Relaxed structures: amorphous SiO2/HfO2 with an oxide layer of 75% U and 25% Ac

Each slab has the added oxide between SiO2 below and HfO2 above. Learned potentials melted, quenched and relaxed it. DFT then relaxed only its middle, for up to 12 steps.

A slab (Ac2Hf24O117Si24U6), relaxed in r2SCAN:
173
Lattice="10.5 0 0 0 10.5 0 0 0 30" pbc="T T F"
O 7.79 6.24 5.147
O 10.41 6.859 5.138
O 4.939 6.402 5.199
O 6.233 4.165 5.372
O 9.533 4.225 5.478
O 2.525 7.428 5.522
O 0.733 9.463 5.509
O 2.498 0.951 5.687
Si 6.339 5.727 5.702
Si 9.263 5.832 5.73
O 10.414 1.648 5.794
O 7.831 2.153 5.769
O 5.089 1.95 5.931
Si 0.988 7.881 5.858
Si 1.001 0.464 6.135
Si 6.422 2.822 6.24
Si 9.294 2.764 6.203
Si 3.802 6.824 6.314
Si 3.625 1.691 6.599
O 2.949 3.075 7.086
O 3.467 5.588 7.348
O 6.349 5.993 7.309
O 4.55 7.909 7.279
O 9.305 6.053 7.354
O 0.857 7.606 7.46
O 0.977 0.293 7.741
O 1.061 4.887 7.697
O 3.947 0.714 7.832
O 9.174 3.035 7.827
O 6.599 3.22 7.827
O 7.126 8.416 7.784
Si 2.572 4.368 7.96
Si 5.906 7.375 8.014
Si 0.24 6.236 8.09
O 9.079 9.995 8.473
O 6.504 0.295 8.577
Si 7.905 3.385 8.804
Si 7.565 9.588 8.803
Si 0.128 10.304 9.003
Si 4.884 0.482 9.148
O 7.956 4.908 9.338
O 3.028 4.103 9.44
O 5.814 7.187 9.646
O 10.268 6.317 9.65
O 1.178 9.239 9.722
O 3.984 9.791 9.911
O 0.02 1.047 10.017
O 8.039 2.462 10.144
O 4.939 1.694 10.242
O 7.441 9.133 10.344
Si 8.941 5.657 10.352
Si 2.524 9.507 10.649
Si 6.75 7.764 10.861
Si 2.584 4.069 10.974
O 1.428 2.969 11.108
O 8.046 6.774 11.159
Si 0.904 1.454 11.309
O 2.116 5.573 11.33
O 2.118 0.376 11.472
O 9.401 4.678 11.548
O 2.726 8.177 11.591
Si 4.916 2.366 11.74
O 3.853 3.599 11.825
O 6.327 3.049 12.121
U 8.39 2.728 12.221
O 5.932 8.045 12.199
Si 2.512 6.77 12.378
O 10.344 1.59 12.517
O 10.175 9.359 12.478
O 4.455 1.312 12.877
O 7.958 0.965 13.126
O 3.778 6.105 13.264
Ac 9.568 6.237 13.631
O 1.425 6.763 13.591
O 8.52 3.733 13.805
Si 6.313 8.391 13.773
O 7.944 8.592 13.793
U 9.51 10.179 13.964
O 5.437 9.641 14.329
O 0.93 4.269 14.595
O 6.029 7.052 14.603
O 2.504 10.074 14.554
U 4.053 0.707 14.843
U 2.968 5.337 14.995
O 0.095 1.523 15.085
O 10.381 8.463 15.063
O 2.65 2.484 15.173
Si 1.053 2.815 15.37
O 5.426 1.924 15.596
O 4.756 5.044 15.756
O 8.522 6.397 15.811
O 8.853 10.347 15.842
O 3.137 7.474 15.877
Hf 6.382 6.251 16.385
U 2.013 8.876 16.498
O 2.346 5.044 16.712
U 9.086 8.093 16.844
O 7.183 8.273 16.823
O 3.684 10.325 16.782
O 0.489 2.987 16.934
O 7.185 4.474 16.892
O 0.724 10.164 17.064
Hf 9.91 1.26 17.214
Hf 6.366 2.673 17.208
O 0.553 7.421 17.251
O 7.893 1.475 17.548
Ac 0.448 5.108 18.418
O 5.907 6.493 18.36
O 8.86 6.645 18.55
O 5.522 1.237 18.6
O 2.527 8.851 18.613
O 8.966 9.296 18.641
O 2.425 1.426 18.819
O 5.814 3.74 18.841
O 8.928 3.947 18.905
O 5.601 9.23 18.985
Hf 7.247 10.385 19.124
Hf 3.834 10.491 19.072
O 9.991 1.334 19.191
Hf 7.316 5.193 19.2
O 0.477 6.685 20.214
O 3.712 6.677 20.219
Hf 5.447 7.627 20.236
Hf 9.217 7.929 20.34
O 7.396 1.396 20.417
Hf 5.603 2.515 20.416
Hf 9.118 2.625 20.368
Hf 2.122 7.882 20.411
Hf 2.399 2.486 20.463
O 7.286 6.655 20.587
O 4.03 1.22 20.75
O 0.537 3.534 20.685
O 3.849 3.77 20.769
O 3.811 9.174 20.831
O 7.545 9.23 20.794
O 7.327 3.899 20.886
O 0.349 9.111 20.879
O 2.146 2.686 22.489
O 5.644 2.685 22.489
O 9.145 2.686 22.49
O 2.143 7.936 22.49
O 5.645 7.936 22.492
O 9.145 7.936 22.492
O 2.148 5.211 22.682
O 5.644 5.211 22.686
O 9.146 5.209 22.689
O 2.146 10.461 22.685
O 5.647 10.46 22.685
O 9.145 10.46 22.689
Hf 0.396 4.097 22.973
Hf 3.896 4.097 22.974
Hf 7.394 4.097 22.974
Hf 0.396 9.346 22.977
Hf 3.895 9.348 22.974
Hf 7.395 9.347 22.979
Hf 2.147 1.433 24.072
Hf 5.646 1.432 24.072
Hf 9.145 1.432 24.074
Hf 2.147 6.681 24.072
Hf 5.645 6.682 24.075
Hf 9.146 6.681 24.075
O 0.396 2.723 24.443
O 3.895 2.725 24.445
O 7.391 2.724 24.445
O 0.396 7.971 24.447
O 3.892 7.975 24.444
O 7.395 7.974 24.45
O 0.396 0.284 24.499
O 3.897 0.285 24.499
O 7.394 0.284 24.503
O 0.399 5.532 24.498
O 3.896 5.534 24.501
O 7.394 5.535 24.499

A slab (Ac2Hf24O117Si24U6), relaxed in r2SCAN:
173
Lattice="10.5 0 0 0 10.5 0 0 0 30" pbc="T T F"
O 7.074 5.351 5.081
O 8.519 3.264 5.152
O 4.987 6.878 5.241
O 9.658 9.838 5.272
O 0.181 1.954 5.42
O 0.359 4.674 5.433
O 10.15 7.222 5.444
O 5.812 2.971 5.519
O 2.232 6.563 5.511
O 7.643 7.976 5.521
O 3.707 4.437 5.556
Si 7.146 3.866 5.749
Si 6.57 6.749 5.731
Si 9.993 3.36 5.843
Si 3.713 6.039 5.904
Si 9.18 8.419 5.948
Si 0.732 6.16 6.012
Si 0.029 0.477 6.072
O 3.584 1.677 6.164
Si 4.358 3.107 6.253
O 1.559 10.446 6.28
Si 2.772 0.63 7.122
O 6.54 6.491 7.319
O 7.267 3.893 7.374
O 9.779 0.637 7.516
O 9.819 3.483 7.455
O 3.912 6.239 7.508
O 0.684 6.24 7.642
O 9.44 8.628 7.567
O 3.672 9.899 7.724
O 4.418 3.445 7.823
Si 8.556 4.02 8.329
Si 5.299 6.483 8.331
O 2.139 1.494 8.351
Si 9.726 9.904 8.593
O 8.817 5.601 8.652
Si 10.157 6.515 8.948
O 5.27 7.996 8.858
Si 4.35 9.283 9.182
O 0.765 9.878 9.21
Si 4.276 4.036 9.32
O 5.345 5.281 9.434
Si 1.391 0.834 9.64
O 8.428 3.07 9.614
O 2.832 4.647 9.708
O 9.305 7.602 9.847
O 0.323 4.032 9.942
O 8.739 10.017 9.863
O 0.897 6.472 10.024
O 5.352 10.262 10.032
O 0.096 1.575 10.245
O 3.287 8.646 10.297
O 4.475 2.833 10.397
Si 1.467 5.04 10.434
Si 9.78 2.943 10.498
O 2.61 0.846 10.699
Si 8.984 8.744 10.908
Si 3.632 1.883 11.411
O 7.567 8.65 11.693
Si 3.352 8.422 11.909
O 9.344 3.216 12.002
O 1.459 5.014 12.041
O 10.205 8.877 11.954
U 6.295 10.301 12.033
O 4.708 1.056 12.29
O 7.819 0.953 12.407
O 2.716 2.735 12.424
O 4.868 8.755 12.447
O 3.089 6.934 12.546
O 2.247 9.354 12.615
O 0.389 0.678 12.924
Si 0.706 9.611 12.993
Si 2.018 5.926 13.244
Hf 9.622 1.993 13.477
Si 2.18 3.206 13.864
O 5.867 5.287 13.898
O 0.612 3.167 14.123
O 2.822 4.741 14.133
O 0.868 6.536 14.154
O 8.601 8.007 14.227
O 5.559 2.468 14.253
O 6.449 10.101 14.251
O 0.501 9.193 14.55
Ac 6.261 7.563 14.844
O 2.999 2.341 14.992
O 8.672 1.66 15.24
U 5.101 4.084 15.216
U 9.968 7.639 15.468
Hf 6.604 1.147 15.556
O 0.89 1.493 16.306
O 8.512 6.471 16.276
O 6.625 3.125 16.363
O 5.498 5.597 16.366
O 4.769 0.513 16.506
O 4.196 8.061 16.6
U 2.764 1.397 16.87
O 0.743 7.459 17.008
O 2.431 9.873 17.044
O 9.596 9.593 17.101
O 7.528 0.613 17.242
Hf 9.494 1.301 17.154
O 3.986 3.324 17.24
O 6.598 8.624 17.301
Ac 7.591 4.728 17.841
O 9.701 3.155 18.034
U 4.675 9.212 17.951
Hf 0.779 9.063 18.235
Hf 7.943 9.483 18.641
O 1.044 0.627 18.707
O 3.582 0.754 18.798
O 2.05 2.94 18.903
O 9.071 0.661 19.122
Hf 3.844 4.204 19.051
O 5.578 5.232 19.137
O 2.225 5.487 19.096
O 9.45 5.649 19.093
O 5.93 10.273 19.219
Hf 0.44 4.292 19.284
O 9.676 8.499 19.464
O 4.392 7.796 19.622
O 1.91 8.588 19.794
O 7.302 7.864 19.91
O 7.218 2.69 20.091
U 2.164 1.231 20.32
O 4.258 2.788 20.362
Hf 5.738 1.372 20.608
Hf 5.784 6.62 20.568
Hf 2.379 6.862 20.59
Hf 9.098 6.895 20.582
Hf 8.917 1.828 20.665
O 0.092 3.036 20.716
O 0.543 5.934 21.05
O 3.96 5.667 21.145
O 3.907 0.319 21.185
O 0.557 0.415 21.162
O 7.492 0.385 21.214
O 7.536 5.663 21.155
O 2.226 1.603 22.771
O 5.731 1.599 22.77
O 9.229 1.602 22.774
O 5.731 6.85 22.768
O 2.226 6.853 22.772
O 9.232 6.851 22.768
O 2.23 4.324 22.967
O 5.73 4.322 22.961
O 9.23 4.322 22.969
O 2.229 9.575 22.969
O 5.731 9.571 22.964
O 9.229 9.574 22.964
Hf 0.478 0.189 23.256
Hf 3.98 0.187 23.253
Hf 7.48 0.189 23.255
Hf 0.48 5.439 23.256
Hf 3.98 5.438 23.252
Hf 7.48 5.437 23.25
Hf 2.229 2.851 24.356
Hf 5.729 2.852 24.353
Hf 9.229 2.851 24.36
Hf 2.228 8.102 24.357
Hf 5.73 8.1 24.353
Hf 9.229 8.1 24.354
O 0.479 1.557 24.731
O 3.979 1.555 24.725
O 7.48 1.556 24.73
O 0.477 6.806 24.73
O 3.981 6.804 24.726
O 7.481 6.806 24.723
O 0.48 3.999 24.783
O 3.981 3.997 24.779
O 7.476 3.999 24.781
O 0.476 9.249 24.782
O 3.98 9.246 24.78
O 7.478 9.248 24.781

A slab (Ac2Hf24O117Si24U6), relaxed in r2SCAN:
173
Lattice="10.5 0 0 0 10.5 0 0 0 30" pbc="T T F"
O 1.726 0.815 5.124
O 8.563 4.352 5.178
O 9.904 9.843 5.245
O 4.494 1.259 5.323
O 8.873 7.211 5.257
O 7.326 1.817 5.448
O 9.898 2.016 5.482
O 2.766 3.223 5.505
O 5.592 3.574 5.729
Si 0.227 0.651 5.786
Si 2.967 1.622 5.816
Si 8.208 5.837 5.834
O 6.58 5.995 5.786
Si 8.563 2.838 5.863
Si 5.797 2.002 5.991
O 1.761 5.754 6.01
Si 9.53 8.482 6.073
Si 2.728 4.519 6.459
Si 5.654 4.928 6.595
O 0.451 7.987 6.627
O 4.114 5.325 6.72
Si 1.43 6.865 7.161
O 8.553 8.902 7.286
O 0.432 0.506 7.402
O 2.876 1.287 7.41
O 8.64 5.703 7.404
O 8.455 3.114 7.477
O 5.712 1.647 7.562
O 4.465 9.704 7.633
O 2.737 7.598 7.791
O 2.188 3.916 7.874
O 6.353 4.644 8.041
Si 7.969 4.474 8.251
Si 5.359 0.333 8.399
Si 1.719 0.686 8.386
O 0.811 6.047 8.413
Si 3.515 8.753 8.547
O 6.681 10.021 8.704
Si 8.082 9.222 8.784
O 2.314 9.77 9.008
Si 1.619 4.83 9.156
O 7.455 7.864 9.477
O 4.58 8.085 9.639
O 1.381 1.462 9.733
O 9.164 9.945 9.73
O 4.765 0.803 9.795
O 8.182 4.656 9.833
O 2.759 5.49 10.022
O 0.561 4.006 10.14
Si 6.051 7.839 10.312
O 6.112 6.257 10.841
O 3.816 3.001 11.022
Si 7.381 5.208 11.127
Si 4.31 1.517 11.162
Si 1.605 0.899 11.252
Si 9.52 9.958 11.317
O 0.605 10.16 11.532
O 6.153 8.853 11.59
O 3.108 0.509 11.668
Si 0.41 3.538 11.682
O 6.589 3.962 11.78
O 9.142 8.518 11.892
Ac 3.885 5.173 11.955
O 8.711 0.653 12.083
O 1.133 2.158 12.13
O 8.424 5.967 12.103
O 5.56 1.474 12.247
O 9.375 3.218 12.188
O 1.074 4.634 12.66
Si 6.034 2.907 12.93
Si 8.837 7.317 12.916
Si 8.849 1.944 13.066
O 4.826 7.565 13.57
O 7.412 2.444 13.745
O 2.587 6.497 13.736
U 5.936 9.117 13.686
O 4.938 3.668 13.758
O 10.166 7.064 13.806
O 7.593 7.8 13.832
O 3.901 0.018 14.423
O 9.688 1.564 14.389
Hf 0.955 5.604 14.359
O 6.992 10.434 14.43
Hf 3.621 7.139 15.376
O 0.973 3.715 15.545
O 5.112 8.699 15.821
O 1.241 0.42 15.987
O 2.412 8.566 16.012
Hf 0.087 2.007 16.131
O 2.166 5.906 16.07
O 10.027 6.092 16.089
U 3.446 0.001 16.201
U 7.213 1.733 16.353
O 8.792 3.18 16.358
O 6.201 3.354 16.391
O 7.89 8.591 16.497
Ac 10.432 8.786 16.504
O 5.642 0.694 16.619
O 7.142 5.919 16.645
O 4.704 6.337 16.907
O 8.939 0.708 17.102
Hf 1.994 4.333 17.287
U 8.949 5.133 17.331
O 3.809 3.788 17.44
U 6.431 7.97 17.483
Hf 5.534 4.721 17.76
O 3.105 0.084 17.936
O 0.963 2.664 18.006
O 8.849 6.819 18.462
O 4.989 8.617 18.537
O 6.955 1.785 18.649
O 7.778 4.402 18.628
O 1.127 5.577 18.593
O 10.203 9.513 18.793
O 6.233 6.296 19.109
O 7.26 9.377 19.156
Hf 8.522 0.45 19.298
O 9.405 2.448 19.473
O 4.979 4.061 19.796
Hf 8.27 6.04 20.316
O 4.841 0.61 20.414
Hf 5.93 2.202 20.397
U 0.554 2.387 20.361
O 9.826 4.752 20.529
Hf 0.937 5.914 20.534
Hf 5.659 9.253 20.525
Hf 0.302 9.056 20.649
O 9.98 0.487 20.807
Hf 5.303 5.892 20.811
O 9.801 7.397 20.794
O 1.945 1.19 20.879
O 4.49 7.673 20.892
O 7.363 0.837 21.041
O 1.913 4.186 21.037
O 1.822 7.784 20.976
O 7.097 4.535 21.143
O 7.086 7.537 21.14
O 0.725 2.491 22.701
O 5.975 2.491 22.707
O 0.723 5.992 22.702
O 5.973 5.994 22.707
O 0.723 9.491 22.702
O 5.972 9.492 22.708
O 3.254 2.492 22.901
O 8.502 2.493 22.904
O 3.252 5.992 22.901
O 8.5 5.995 22.905
O 3.251 9.492 22.902
O 8.5 9.493 22.905
Hf 2.14 0.742 23.185
Hf 7.389 0.743 23.193
Hf 2.141 4.24 23.186
Hf 7.391 4.243 23.191
Hf 2.139 7.742 23.186
Hf 7.387 7.743 23.194
Hf 4.726 2.491 24.291
Hf 9.978 2.492 24.289
Hf 4.723 5.991 24.291
Hf 9.976 5.992 24.289
Hf 4.723 9.492 24.292
Hf 9.976 9.492 24.289
O 0.771 0.743 24.657
O 3.578 0.743 24.714
O 6.02 0.742 24.664
O 8.831 0.743 24.718
O 0.772 4.24 24.657
O 3.579 4.242 24.715
O 6.02 4.241 24.661
O 8.832 4.245 24.717
O 0.771 7.742 24.66
O 3.578 7.742 24.713
O 6.019 7.742 24.666
O 8.831 7.744 24.718

A slab (Ac2Hf24O117Si24U6), relaxed in r2SCAN:
173
Lattice="10.5 0 0 0 10.5 0 0 0 30" pbc="T T F"
O 9.453 1.031 5.164
O 2.692 1.472 5.177
O 0.976 9.902 5.156
O 3.424 9.337 5.349
O 3.265 4.152 5.399
O 4.354 6.725 5.422
O 9.105 8.671 5.363
O 8.498 3.562 5.546
Si 9.963 10.041 5.676
O 0.69 3.065 5.795
O 5.934 4.643 5.834
Si 2.359 10.477 5.771
Si 2.338 2.895 5.927
O 8.193 6.123 5.89
Si 9.647 2.476 5.959
Si 4.397 5.188 6.037
Si 4.208 8.184 6.169
Si 7.524 4.675 6.274
O 5.645 8.907 6.448
Si 8.807 7.499 6.496
O 9.979 10.101 7.298
O 2.252 0.192 7.404
O 10.143 7.243 7.359
O 9.347 2.107 7.522
O 2.799 2.696 7.483
O 3.351 7.867 7.522
O 7.481 0.161 7.65
O 3.961 5.355 7.606
O 7.769 8.031 7.603
Si 6.704 9.219 7.633
O 7.533 4.379 7.861
Si 9.003 0.622 8.079
Si 2.952 1.328 8.348
Si 3.072 6.487 8.358
O 1.5 6.109 8.491
O 4.458 0.77 8.612
Si 0.22 7.016 8.817
O 5.927 9.194 9.066
Si 6.989 4.494 9.37
O 5.412 4.122 9.494
O 9.224 0.111 9.617
O 9.755 6.054 9.648
O 0.391 8.437 9.618
O 2.125 1.418 9.736
Si 5.348 0.039 9.751
O 3.575 6.723 9.882
O 7.234 5.941 10.053
O 6.596 0.949 10.251
O 7.732 3.344 10.293
Si 9.744 9.281 10.436
O 3.077 3.595 10.714
Si 8.621 6.466 10.729
O 8.646 8.11 10.834
Si 4.631 3.948 10.92
Si 2.011 2.396 11.029
O 0.461 3.009 11.043
O 4.417 10.245 11.027
Si 6.897 2.228 11.177
Si 3.792 6.599 11.474
O 5.447 2.779 11.69
O 4.744 5.317 11.756
O 10.275 9.936 11.81
O 9.025 5.505 11.98
O 4.533 7.881 12.074
O 2.409 6.338 12.284
O 2.338 1.728 12.445
Si 4.539 9.448 12.426
O 7.816 2.055 12.473
U 9.691 3.556 12.549
O 7.128 7.236 13.081
Si 9.928 0.059 13.265
O 0.919 4.437 13.347
O 3.224 9.76 13.34
O 5.837 9.86 13.287
O 10.239 1.66 13.388
Si 1.982 5.609 13.675
O 8.48 10.186 13.827
O 8.745 3.978 14.138
O 5.92 4.1 14.324
O 0.581 9.913 14.254
U 2.477 0.81 14.424
U 7.1 8.397 14.42
O 3.256 5.085 14.535
O 1.243 6.743 14.593
O 4.3 1.4 14.701
Ac 6.792 1.615 14.824
O 9.143 7.539 14.954
O 5.131 7.387 15.223
U 5.091 5.079 15.631
U 0.354 8.202 15.706
O 1.681 1.793 15.753
O 6.996 9.556 15.826
O 2.317 8.851 16.095
O 7.181 5.816 16.173
O 0.11 4.235 16.261
U 8.933 4.972 16.257
O 8.274 3.07 16.624
Hf 4.047 8.202 16.745
O 5.237 3.272 16.793
O 10.235 9.617 16.965
O 10.231 6.724 17.124
O 4.368 6.023 17.239
O 4.787 9.906 17.255
Ac 10.485 2.68 18.305
O 9.056 4.905 18.542
O 1.491 0.753 18.75
O 6.593 1.107 18.816
Hf 5.419 2.886 18.752
O 3.9 7.953 18.776
O 6.469 4.688 18.873
O 1.183 4.792 18.934
O 1.302 7.974 18.881
Hf 0.159 9.704 18.946
O 6.335 7.983 19.006
Hf 10.387 6.393 19.197
Hf 5.27 9.959 19.169
Hf 5.098 6.214 19.305
O 9.301 0.558 19.413
O 4.156 1.402 19.388
O 4.024 4.219 19.403
O 9.267 8.287 19.392
Hf 7.867 4.567 20.348
Hf 2.531 0.926 20.426
O 8.989 2.921 20.35
Hf 2.598 8.047 20.429
Hf 7.791 1.258 20.451
Hf 2.408 4.657 20.458
Hf 7.686 7.918 20.475
O 3.809 9.731 20.599
O 8.958 6.228 20.711
O 3.705 6.345 20.728
O 1.631 2.764 20.833
O 6.442 2.868 20.841
O 6.765 9.843 20.849
O 6.425 6.262 20.933
O 1.186 6.384 20.942
O 1.209 9.757 20.894
O 2.423 1.063 22.576
O 7.674 1.063 22.578
O 2.423 4.557 22.574
O 7.672 4.559 22.579
O 2.421 8.062 22.572
O 7.671 8.061 22.577
O 5.145 1.058 22.766
O 10.395 1.066 22.773
O 5.144 4.555 22.771
O 10.393 4.561 22.77
O 5.143 8.057 22.768
O 10.393 8.062 22.772
Hf 1.013 2.814 23.06
Hf 6.263 2.808 23.059
Hf 1.008 6.311 23.056
Hf 6.259 6.307 23.06
Hf 1.009 9.813 23.058
Hf 6.26 9.809 23.059
Hf 3.677 1.057 24.16
Hf 8.926 1.062 24.163
Hf 3.674 4.555 24.16
Hf 8.925 4.56 24.163
Hf 3.672 8.056 24.157
Hf 8.922 8.06 24.162
O 2.382 2.812 24.536
O 7.631 2.811 24.536
O 2.378 6.312 24.527
O 7.627 6.314 24.534
O 2.379 9.808 24.531
O 7.629 9.811 24.534
O 4.824 2.804 24.585
O 10.074 2.814 24.589
O 4.819 6.305 24.584
O 10.07 6.31 24.585
O 4.821 9.807 24.581
O 10.07 9.813 24.584

A slab (Ac2Hf24O117Si24U6), relaxed in r2SCAN:
173
Lattice="10.5 0 0 0 10.5 0 0 0 30" pbc="T T F"
O 9.097 1.572 5.048
O 8.231 4.339 5.136
O 7.171 6.848 5.138
O 8.261 9.441 5.194
O 0.413 10.182 5.437
Si 9.341 0.075 5.699
Si 8.939 3.014 5.84
O 5.529 4.785 5.808
Si 7.1 5.345 5.818
Si 7.196 8.347 5.826
O 5.653 8.899 5.844
O 3.192 10.084 5.789
O 5.599 0.946 6.022
O 2.897 3.779 6.261
O 10.487 3.394 6.351
Si 4.717 10.113 6.409
Si 1.708 10.411 6.421
O 1.726 1.472 6.859
O 7.702 2.66 6.864
Si 1.526 3.075 6.925
Si 4.393 4.19 6.867
Si 6.295 1.896 7.16
O 9.164 0.213 7.317
O 7.541 5.536 7.378
O 7.702 8.119 7.355
O 5.116 2.912 7.563
O 1.435 9.415 7.677
O 4.487 10.1 8.018
O 4.138 5.215 8.1
Si 7.386 6.855 8.322
O 6.744 0.899 8.352
O 1.603 3.578 8.458
Si 8.28 0.438 8.637
O 5.848 6.997 8.821
Si 1.401 8.973 9.185
O 0.216 7.896 9.29
Si 4.83 5.879 9.402
O 8.396 9.483 9.41
O 2.944 8.655 9.547
Si 4.104 9.798 9.543
O 8.398 6.899 9.558
O 8.9 1.374 9.854
Si 1.187 3.605 10.026
Si 9.259 8.217 9.963
O 0.949 10.211 10.113
O 3.45 0.612 10.224
O 5.723 4.877 10.309
O 10.151 4.017 10.35
O 3.79 6.527 10.444
O 5.369 9.345 10.456
O 1.471 2.165 10.689
O 2.015 4.776 10.721
Si 1.988 0.663 10.943
O 8.003 4.992 11.446
Si 2.592 6.083 11.427
Si 8.876 1.123 11.494
O 9.448 8.429 11.547
Si 9.3 4.127 11.72
Si 6.475 5.416 11.66
O 1.582 7.37 11.677
O 6.354 7.041 11.838
O 7.54 0.293 11.888
O 8.932 2.614 12.209
O 10.116 0.459 12.31
U 6.287 9.142 12.269
O 2.059 10.417 12.405
O 5.858 4.626 12.937
O 3.087 5.665 12.887
U 0.646 8.74 12.945
O 10.084 4.798 12.992
O 5.054 10.496 13.142
O 1.671 2.743 13.155
O 9.893 7.352 13.81
O 6.68 8.638 14.045
U 0.531 1.775 14.108
Si 9.51 5.808 14.166
O 7.93 5.523 14.333
Si 3.086 6.267 14.393
O 2.193 7.639 14.428
O 4.716 6.592 14.627
O 0.471 9.748 14.594
O 4.721 2.936 14.803
Hf 4.603 0.842 14.945
O 9.477 1.398 15.002
U 6.064 4.657 15.005
O 2.603 1.289 15.142
O 2.668 5.115 15.437
O 10.295 5.569 15.553
O 4.344 9.523 15.72
O 0.875 3.134 15.812
Hf 5.646 8.013 15.902
O 7.09 3.433 16.088
O 6.33 0.904 16.164
Hf 2.946 3.197 16.203
O 6.466 6.106 16.525
O 7.492 8.489 16.595
Ac 2.077 9.053 16.744
O 4.653 4.249 16.947
O 4.084 1.69 17.125
Ac 8.884 10.481 17.075
O 4.225 7.386 17.231
U 0.121 4.502 17.326
O 0.697 0.384 17.656
U 5.928 2.24 17.714
O 8.892 5.347 17.808
O 10.202 8.052 17.875
Hf 8.337 7.277 17.982
O 2.067 3.457 18.152
Hf 5.054 5.867 18.18
O 9.971 2.922 18.265
O 7.67 1.646 18.445
O 1.077 5.717 18.756
O 6.179 4.018 18.956
O 6.512 7.06 18.952
O 2.263 8.406 19.096
O 7.901 9.355 19.223
O 5.46 0.861 19.329
Hf 0.655 1.576 19.327
O 2.466 0.588 19.824
O 4.003 5.363 19.827
Hf 0.518 7.419 19.888
O 9.544 0.841 20.123
O 9.02 7.156 20.082
Hf 7.592 0.592 20.34
Hf 2.181 4.412 20.297
Si 2.459 9.493 20.297
O 3.789 2.978 20.729
Hf 7.227 7.79 20.725
Hf 5.477 4.182 20.807
O 1.089 2.864 20.863
Hf 4.308 0.998 20.975
O 3.869 9.521 21.041
O 1.051 9.165 21.066
O 6.289 2.298 21.211
O 1.228 6.007 21.157
O 6.333 5.992 21.244
O 6.516 9.613 21.266
O 2.531 0.765 22.829
O 7.783 0.773 22.836
O 2.533 4.269 22.83
O 7.783 4.263 22.836
O 2.532 7.767 22.834
O 7.782 7.767 22.835
O 0.004 0.767 23.025
O 5.255 0.768 23.025
O 0.005 4.269 23.027
O 5.255 4.266 23.029
O 0.004 7.768 23.028
O 5.256 7.767 23.029
Hf 1.119 2.518 23.311
Hf 6.372 2.517 23.321
Hf 1.12 6.018 23.317
Hf 6.369 6.016 23.319
Hf 1.12 9.518 23.315
Hf 6.37 9.519 23.316
Hf 3.783 0.766 24.414
Hf 9.035 0.767 24.419
Hf 3.783 4.265 24.417
Hf 9.035 4.266 24.42
Hf 3.784 7.766 24.418
Hf 9.034 7.767 24.419
O 2.489 2.518 24.784
O 4.93 2.515 24.843
O 7.74 2.52 24.799
O 10.183 2.516 24.84
O 2.489 6.018 24.792
O 4.931 6.016 24.843
O 7.74 6.019 24.791
O 10.181 6.017 24.843
O 2.489 9.521 24.789
O 4.93 9.517 24.84
O 7.74 9.521 24.789
O 10.181 9.517 24.843
